Relaxed crystal structures

LiGdMgN2 (P3m1), relaxed in r2SCAN:
{"group": "P3m1", "cell": {"a": 3.515, "c": 5.77}, "sites": [["Gd", "1a", 0, 0, 0], ["N", "1b", "1/3", "2/3", 0.2228], ["N", "1c", "2/3", "1/3", 0.7258], ["Mg", "1b", "1/3", "2/3", 0.5919], ["Li", "1c", "2/3", "1/3", 0.3452]]}

GdHO (P4/nmm), relaxed in r2SCAN:
{"group": "P4/nmm", "origin": 2, "cell": {"a": 3.902, "c": 5.428}, "sites": [["H", "2a", 0.75, 0.25, 0], ["Gd", "2c", 0.25, 0.25, 0.2851], ["O", "2b", 0.75, 0.25, 0.5]]}

GdLu2H3O3 (I-4m2), relaxed in r2SCAN:
{"group": "I-4m2", "cell": {"a": 3.686, "c": 15.678}, "sites": [["Gd", "2a", 0, 0, 0], ["Lu", "4e", 0, 0, 0.3311], ["O", "4f", 0, 0.5, 0.0882], ["O", "2d", 0, 0.5, 0.75], ["H", "4f", 0, 0.5, 0.9143], ["H", "2c", 0, 0.5, 0.25]]}

KGdO2 (R-3m), relaxed in HSE06:
{"group": "R-3m", "cell": {"a": 3.522, "c": 18.667}, "sites": [["Gd", "3a", 0, 0, 0], ["K", "3b", 0, 0, 0.5], ["O", "6c", 0, 0, 0.2708]]}

GdLuScH3O3 (Imm2), relaxed in r2SCAN:
{"group": "Imm2", "cell": {"a": 3.625, "b": 3.628, "c": 15.466}, "sites": [["Gd", "2a", 0, 0, 0], ["Lu", "2a", 0, 0, 0.6737], ["Sc", "2a", 0, 0, 0.3333], ["O", "2b", 0, 0.5, 0.0904], ["O", "2b", 0, 0.5, 0.7583], ["O", "2b", 0, 0.5, 0.4079], ["H", "2b", 0, 0.5, 0.5886], ["H", "2b", 0, 0.5, 0.2529], ["H", "2b", 0, 0.5, 0.9157]]}

CsGdO2 (P63/mmc), relaxed in HSE06:
{"group": "P6_3/mmc", "cell": {"a": 3.589, "c": 13.691}, "sites": [["Gd", "2a", 0, 0, 0], ["Cs", "2d", "1/3", "2/3", 0.75], ["O", "4f", "1/3", "2/3", 0.0834]]}

CsRbGd2O4 (P-6m2), relaxed in r2SCAN:
{"group": "P-6m2", "cell": {"a": 3.564, "c": 13.367}, "sites": [["Gd", "2g", 0, 0, 0.2569], ["Cs", "1e", "2/3", "1/3", 0], ["Rb", "1d", "1/3", "2/3", 0.5], ["O", "2h", "1/3", "2/3", 0.1709], ["O", "2i", "2/3", "1/3", 0.3433]]}

GdLu2H3O3 (Imm2), relaxed in r2SCAN:
{"group": "Imm2", "cell": {"a": 3.691, "b": 11.061, "c": 5.22}, "sites": [["Gd", "2a", 0, 0, 0], ["Lu", "4d", 0, 0.3319, 0.0015], ["O", "2b", 0, 0.5, 0.2366], ["O", "4d", 0, 0.1705, 0.2582], ["H", "2b", 0, 0.5, 0.7533], ["H", "4d", 0, 0.1691, 0.75]]}

GdLu2H3O3 (Pnma), relaxed in r2SCAN:
{"group": "Pnma", "cell": {"a": 7.462, "b": 11.096, "c": 5.247}, "sites": [["Gd", "4c", 0.129, 0.25, 0.2779], ["Lu", "8d", 0.1208, 0.582, 0.272], ["O", "4c", 0.3591, 0.25, -0.0056], ["O", "8d", 0.3537, 0.5775, 0.018], ["H", "4c", 0.3965, 0.25, 0.5093], ["H", "8d", 0.4044, 0.5829, 0.5132]]}

GdLu2H3O3 (P-6), relaxed in HSE06:
{"group": "P-6", "cell": {"a": 5.699, "c": 3.282}, "sites": [["Gd", "1a", 0, 0, 0], ["Lu", "1c", "1/3", "2/3", 0], ["Lu", "1f", "2/3", "1/3", 0.5], ["O", "3k", 0.0738, 0.3409, 0.5], ["H", "3j", 0.4303, 0.3377, 0]]}
